Relaxed structures from a DFT study of the step HfCl4 → HfCl3* + Cl* on bare Si(100), with buckled dimers (p(2×2))

They can include metastable forms, forms that only their symmetry keeps from distorting, and reference structures, such as a clean host or a free molecule. Many lattices were held, and may come from another functional. Learned potentials proposed many of the starting structures, and made any amorphous part.

A slab (4 Cl, 16 H, 1 Hf and 56 Si atoms), relaxed in r2SCAN+rVV10 with the first 32 atoms held:
77
Lattice="10.8715 0 0 0 10.8715 0 0 0 23" pbc="T T F"
H 0.814 0.798 4.757
H 6.227 0.815 4.75
H 1.92 1.904 4.757
H 7.338 1.927 4.75
H 3.515 3.532 4.757
H 8.969 3.509 4.75
H 4.622 4.638 4.757
H 10.08 4.62 4.75
H 6.25 6.233 4.757
H 0.791 6.251 4.75
H 7.356 7.339 4.757
H 1.903 7.362 4.75
H 3.533 8.945 4.75
H 8.951 8.968 4.757
H 4.644 10.056 4.75
H 10.057 10.074 4.757
Si 0 0 5.678
Si 5.436 0 5.678
Si 2.718 2.718 5.678
Si 8.154 2.718 5.678
Si 0 5.436 5.678
Si 5.436 5.436 5.678
Si 2.718 8.154 5.678
Si 8.154 8.154 5.678
Si 4.077 1.359 7.037
Si 9.513 1.359 7.037
Si 1.359 4.077 7.037
Si 6.795 4.077 7.037
Si 4.077 6.795 7.037
Si 9.513 6.795 7.037
Si 1.359 9.513 7.037
Si 6.795 9.513 7.037
Si 2.724 0.002 8.398
Si 5.479 2.668 8.386
Si 10.842 2.76 8.393
Si 8.183 5.42 8.39
Si 2.697 5.455 8.386
Si 0.029 8.113 8.399
Si 5.396 8.197 8.389
Si 8.142 10.869 8.397
Si 4.073 4.041 9.624
Si 6.789 6.81 9.636
Si 1.341 1.388 9.678
Si 9.506 9.473 9.682
Si 6.816 1.333 9.84
Si 9.526 4.104 9.847
Si 1.37 6.784 9.845
Si 4.057 9.538 9.834
Si 5.428 5.424 10.891
Si 2.688 2.772 11.004
Si 8.107 8.139 11.035
Si 10.854 10.867 10.974
Si 8.192 2.697 11.214
Si 2.714 8.171 11.23
Si 5.427 0.004 11.251
Si 0.031 5.433 11.285
Si 6.719 4.12 12.387
Si 4.182 6.707 12.371
Si 9.674 1.368 12.515
Si 4.028 1.487 12.475
Si 9.56 6.954 12.546
Si 1.213 9.54 12.487
Si 1.444 3.998 12.578
Si 6.758 9.393 12.562
Si 7.516 6.13 13.216
Si 1.977 0.725 13.267
Si 8.84 10.195 13.257
Si 4.906 3.332 13.67
Si 3.229 5.041 13.764
Si 5.837 7.619 13.845
Si 10.436 8.648 13.947
Si 0.439 2.319 13.96
Cl 3.313 9.304 15.345
Cl 5.567 2.712 15.536
Hf 3.62 6.965 15.663
Cl 1.493 6.551 16.514
Cl 5.009 6.257 17.352

A slab (4 Cl, 16 H, 1 Hf and 56 Si atoms), relaxed in rev-vdW-DF2 with the first 32 atoms held:
77
Lattice="10.8715 0 0 0 10.8715 0 0 0 23" pbc="T T F"
H 0.814 0.798 4.757
H 6.227 0.815 4.75
H 1.92 1.904 4.757
H 7.338 1.927 4.75
H 3.515 3.532 4.757
H 8.969 3.509 4.75
H 4.622 4.638 4.757
H 10.08 4.62 4.75
H 6.25 6.233 4.757
H 0.791 6.251 4.75
H 7.356 7.339 4.757
H 1.903 7.362 4.75
H 3.533 8.945 4.75
H 8.951 8.968 4.757
H 4.644 10.056 4.75
H 10.057 10.074 4.757
Si 0 0 5.678
Si 5.436 0 5.678
Si 2.718 2.718 5.678
Si 8.154 2.718 5.678
Si 0 5.436 5.678
Si 5.436 5.436 5.678
Si 2.718 8.154 5.678
Si 8.154 8.154 5.678
Si 4.077 1.359 7.037
Si 9.513 1.359 7.037
Si 1.359 4.077 7.037
Si 6.795 4.077 7.037
Si 4.077 6.795 7.037
Si 9.513 6.795 7.037
Si 1.359 9.513 7.037
Si 6.795 9.513 7.037
Si 2.723 0.003 8.408
Si 5.479 2.667 8.397
Si 10.842 2.76 8.404
Si 8.184 5.421 8.401
Si 2.697 5.455 8.397
Si 0.029 8.113 8.412
Si 5.397 8.196 8.401
Si 8.143 10.868 8.407
Si 4.069 4.037 9.646
Si 1.339 1.385 9.703
Si 6.79 6.808 9.66
Si 9.505 9.473 9.708
Si 4.055 9.538 9.85
Si 6.817 1.331 9.856
Si 9.527 4.107 9.865
Si 1.371 6.783 9.864
Si 5.427 5.419 10.922
Si 2.682 2.772 11.039
Si 10.852 10.866 11.012
Si 8.106 8.139 11.071
Si 8.197 2.693 11.234
Si 5.427 0.002 11.272
Si 0.034 5.433 11.314
Si 2.713 8.173 11.256
Si 6.727 4.114 12.422
Si 4.181 6.711 12.408
Si 4.03 1.48 12.512
Si 1.208 9.53 12.531
Si 9.682 1.383 12.561
Si 1.434 3.993 12.626
Si 9.577 6.966 12.587
Si 6.752 9.396 12.602
Si 1.971 0.724 13.319
Si 7.526 6.13 13.258
Si 8.845 10.2 13.3
Si 4.909 3.33 13.71
Si 3.224 5.047 13.818
Si 5.832 7.622 13.907
Si 10.451 8.641 14.044
Si 0.423 2.338 14.065
Cl 3.323 9.333 15.357
Cl 5.586 2.693 15.588
Hf 3.616 6.984 15.707
Cl 1.46 6.576 16.515
Cl 4.994 6.263 17.409

A slab (4 Cl, 16 H, 1 Hf and 56 Si atoms), relaxed in PBEsol with the first 32 atoms held:
77
Lattice="10.8715 0 0 0 10.8715 0 0 0 23" pbc="T T F"
H 0.814 0.798 4.757
H 6.227 0.815 4.75
H 1.92 1.904 4.757
H 7.338 1.927 4.75
H 3.515 3.532 4.757
H 8.969 3.509 4.75
H 4.622 4.638 4.757
H 10.08 4.62 4.75
H 6.25 6.233 4.757
H 0.791 6.251 4.75
H 7.356 7.339 4.757
H 1.903 7.362 4.75
H 3.533 8.945 4.75
H 8.951 8.968 4.757
H 4.644 10.056 4.75
H 10.057 10.074 4.757
Si 0 0 5.678
Si 5.436 0 5.678
Si 2.718 2.718 5.678
Si 8.154 2.718 5.678
Si 0 5.436 5.678
Si 5.436 5.436 5.678
Si 2.718 8.154 5.678
Si 8.154 8.154 5.678
Si 4.077 1.359 7.037
Si 9.513 1.359 7.037
Si 1.359 4.077 7.037
Si 6.795 4.077 7.037
Si 4.077 6.795 7.037
Si 9.513 6.795 7.037
Si 1.359 9.513 7.037
Si 6.795 9.513 7.037
Si 2.722 0.003 8.396
Si 5.481 2.667 8.387
Si 10.841 2.761 8.394
Si 8.182 5.42 8.391
Si 2.698 5.454 8.383
Si 0.033 8.109 8.399
Si 5.395 8.197 8.39
Si 8.144 10.868 8.394
Si 4.067 4.038 9.626
Si 6.781 6.803 9.643
Si 1.336 1.382 9.683
Si 9.501 9.464 9.68
Si 6.821 1.331 9.833
Si 9.526 4.109 9.845
Si 1.374 6.779 9.842
Si 4.056 9.54 9.828
Si 5.421 5.415 10.906
Si 2.687 2.765 11.009
Si 8.105 8.131 11.038
Si 10.849 10.856 10.976
Si 5.431 0.003 11.236
Si 8.2 2.691 11.202
Si 2.712 8.173 11.221
Si 0.035 5.434 11.281
Si 6.733 4.114 12.383
Si 4.177 6.722 12.377
Si 9.688 1.379 12.509
Si 4.045 1.485 12.471
Si 9.594 6.979 12.543
Si 6.756 9.395 12.548
Si 1.205 9.521 12.482
Si 1.432 3.985 12.575
Si 7.527 6.156 13.148
Si 1.973 0.725 13.213
Si 8.863 10.182 13.202
Si 4.909 3.341 13.665
Si 3.22 5.029 13.752
Si 5.853 7.625 13.843
Si 0.445 2.311 13.979
Si 10.451 8.651 13.988
Cl 3.359 9.335 15.176
Cl 5.54 2.734 15.55
Hf 3.625 7.005 15.571
Cl 1.466 6.661 16.362
Cl 4.94 6.351 17.33
